Relaxed structures: Fm-3m SnTe(100) on P4/nmm Bi2OS2(001)

4 cells of SnTe(100) on 5 of Bi2OS2(001), with [01-1] along [120]; the film is strained by −1.4% and −1.4% in the plane and +0.3% along its normal. The learned potential PET-MAD placed the film on the substrate, for up to three pairs of terminations. DFT then relaxed up to 6 Å on each side of the interface, with the rest of the substrate held and the rest of the film rigid, and the same atoms of each slab alone.

The interface (40 Bi, 20 O, 40 S, 28 Sn and 28 Te atoms), relaxed in r2SCAN+rVV10:
156
Lattice="3.9508 7.9017 0 -7.9017 3.9508 0 0 0 60.48" pbc="T T F"
S -3.947 1.98 6.726
S 0.004 1.979 6.726
S -3.947 5.93 6.726
S 0.004 5.93 6.726
S -3.947 9.881 6.726
Bi -5.934 3.952 7.069
Bi -1.984 3.952 7.069
Bi 1.967 3.952 7.069
Bi -1.984 7.903 7.069
Bi 1.967 7.903 7.069
S -5.926 3.952 9.555
S -1.975 3.952 9.555
S 1.976 3.952 9.555
S -1.975 7.903 9.555
S 1.976 7.903 9.555
Bi -3.951 1.975 10.889
Bi 0 1.975 10.889
Bi -3.951 5.926 10.889
Bi 0 5.926 10.889
Bi -3.951 9.877 10.889
O 0 0 12.144
O -1.975 1.975 12.144
O -3.951 3.951 12.144
O 0 3.951 12.144
O -5.926 5.926 12.144
O -1.975 5.926 12.144
O 1.975 5.926 12.144
O -3.951 7.902 12.144
O 0 7.902 12.144
O -1.975 9.877 12.144
Bi -5.926 3.951 13.399
Bi -1.975 3.951 13.399
Bi 1.975 3.951 13.399
Bi -1.975 7.902 13.399
Bi 1.975 7.902 13.399
S -3.951 1.975 14.751
S 0 1.975 14.751
S -3.951 5.926 14.751
S 0 5.926 14.751
S -3.951 9.877 14.751
Bi -3.951 1.975 17.254
Bi 0 1.975 17.254
Bi -3.951 5.926 17.254
Bi 0 5.926 17.254
Bi -3.951 9.877 17.254
S -5.926 3.951 17.616
S -1.975 3.951 17.616
S 1.975 3.951 17.616
S -1.975 7.902 17.616
S 1.975 7.902 17.616
S -3.951 1.975 20.593
S 0 1.975 20.593
S -3.951 5.926 20.593
S 0 5.926 20.593
S -3.951 9.877 20.593
Bi -5.926 3.951 20.954
Bi -1.975 3.951 20.954
Bi 1.975 3.951 20.954
Bi -1.975 7.902 20.954
Bi 1.975 7.902 20.954
S -5.926 3.951 23.458
S -1.975 3.951 23.458
S 1.975 3.951 23.458
S -1.975 7.902 23.458
S 1.975 7.902 23.458
Bi -3.951 1.975 24.81
Bi 0 1.975 24.81
Bi -3.951 5.926 24.81
Bi 0 5.926 24.81
Bi -3.951 9.877 24.81
O 0 0 26.064
O -1.975 1.975 26.064
O -3.951 3.951 26.064
O 0 3.951 26.064
O -5.926 5.926 26.064
O -1.975 5.926 26.064
O 1.975 5.926 26.064
O -3.951 7.902 26.064
O 0 7.902 26.064
O -1.975 9.877 26.064
Bi -5.926 3.951 27.319
Bi -1.975 3.951 27.319
Bi 1.975 3.951 27.319
Bi -1.975 7.902 27.319
Bi 1.975 7.902 27.319
S -3.951 5.926 28.628
S -0.012 1.948 28.662
S -3.923 1.964 28.662
S 0.014 5.954 28.663
S -3.979 9.891 28.663
Bi -3.952 1.994 31.149
Bi 0.017 1.978 31.15
Bi -3.952 5.927 31.113
Bi -0.018 5.928 31.15
Bi -3.951 9.861 31.151
S -5.903 3.927 31.369
S 1.955 3.928 31.367
S -1.95 3.973 31.361
S -1.997 7.924 31.359
S 1.978 7.902 31.649
Te -2.977 2.975 34.802
Te -6.93 4.978 34.801
Sn -3.946 5.957 34.828
Te -0.974 6.931 34.803
Sn 1.979 7.929 34.781
Te -4.93 8.931 34.802
Sn 0.004 3.983 34.854
Sn -1.972 9.913 34.854
Sn -2.965 2.971 37.81
Te -0.004 3.978 37.845
Sn -6.936 4.968 37.81
Te -3.954 5.953 37.807
Sn -0.97 6.942 37.81
Sn -4.94 8.937 37.811
Te -1.979 9.905 37.845
Te 1.972 7.929 37.904
Te -2.965 2.994 41.064
Sn -0.002 3.982 41.064
Te -6.916 4.97 41.064
Sn -3.953 5.957 41.064
Te -0.99 6.945 41.064
Sn 1.974 7.933 41.064
Te -4.94 8.92 41.064
Sn -1.977 9.908 41.064
Sn -2.965 2.994 44.243
Te -0.002 3.982 44.243
Sn -6.916 4.97 44.243
Te -3.953 5.957 44.243
Sn -0.99 6.945 44.243
Te 1.974 7.933 44.243
Sn -4.94 8.92 44.243
Te -1.977 9.908 44.243
Te -2.965 2.994 47.421
Sn -0.002 3.982 47.421
Te -6.916 4.97 47.421
Sn -3.953 5.957 47.421
Te -0.99 6.945 47.421
Sn 1.974 7.933 47.421
Te -4.94 8.92 47.421
Sn -1.977 9.908 47.421
Te 0.002 3.966 50.642
Te -3.949 5.941 50.642
Te 1.977 7.916 50.642
Te -1.974 9.892 50.642
Sn -2.961 2.984 50.707
Sn -6.912 4.96 50.707
Sn -0.985 6.935 50.707
Sn -4.936 8.91 50.707
Sn -0.022 3.994 53.628
Sn -3.973 5.97 53.628
Sn 1.953 7.945 53.628
Sn -1.998 9.92 53.628
Te -2.989 2.995 53.738
Te -6.94 4.97 53.738
Te -1.014 6.945 53.738
Te -4.965 8.921 53.738

The strained slab of Fm-3m SnTe(100) alone (28 Sn and 28 Te atoms), relaxed in r2SCAN+rVV10:
56
Lattice="3.9508 7.9017 0 -7.9017 3.9508 0 0 0 33.6" pbc="T T F"
Te -2.964 2.998 7.318
Te -6.915 4.973 7.318
Te -0.989 6.948 7.318
Te -4.939 8.923 7.318
Sn 0.003 3.999 7.461
Sn -3.948 5.971 7.461
Sn 1.978 7.946 7.46
Sn -1.972 9.925 7.461
Sn -2.963 2.998 10.34
Sn -6.915 4.975 10.34
Sn -0.989 6.95 10.34
Sn -4.938 8.924 10.34
Te -0.004 3.985 10.435
Te -3.954 5.959 10.435
Te 1.972 7.934 10.435
Te -1.979 9.911 10.435
Te -2.961 3.002 13.629
Sn 0.002 3.99 13.629
Te -6.912 4.978 13.629
Sn -3.949 5.965 13.629
Te -0.985 6.953 13.629
Sn 1.978 7.941 13.629
Te -4.936 8.928 13.629
Sn -1.973 9.916 13.629
Sn -2.961 3.002 16.807
Te 0.002 3.99 16.807
Sn -6.912 4.978 16.807
Te -3.949 5.965 16.807
Sn -0.985 6.953 16.807
Te 1.978 7.941 16.807
Sn -4.936 8.928 16.807
Te -1.973 9.916 16.807
Te -2.961 3.002 19.986
Sn 0.002 3.99 19.986
Te -6.912 4.978 19.986
Sn -3.949 5.965 19.986
Te -0.985 6.953 19.986
Sn 1.978 7.941 19.986
Te -4.936 8.928 19.986
Sn -1.973 9.916 19.986
Te 0.006 3.974 23.206
Te -3.945 5.949 23.206
Te 1.981 7.924 23.206
Te -1.97 9.9 23.206
Sn -2.957 2.992 23.271
Sn -6.907 4.968 23.271
Sn -0.981 6.943 23.271
Sn -4.932 8.918 23.271
Sn -0.018 4.002 26.193
Sn -3.969 5.977 26.193
Sn 1.957 7.953 26.193
Sn -1.994 9.928 26.193
Te -2.985 3.003 26.302
Te -6.936 4.978 26.302
Te -1.01 6.954 26.302
Te -4.961 8.929 26.302
